Relaxed crystal structures

HfCu2Si2 (I4/mmm), relaxed in r2SCAN:
{"group": "I4/mmm", "cell": {"a": 3.711, "c": 10.182}, "sites": [["Hf", "2a", 0, 0, 0], ["Cu", "4d", 0, 0.5, 0.25], ["Si", "4e", 0, 0, 0.3889]]}

Sm5Si3C (P63/mcm), relaxed in r2SCAN:
{"group": "P6_3/mcm", "cell": {"a": 8.644, "c": 6.661}, "sites": [["Sm", "4d", "1/3", "2/3", 0], ["Sm", "6g", 0.2223, 0, 0.25], ["Si", "6g", 0.5883, 0, 0.25], ["C", "2b", 0, 0, 0]]}
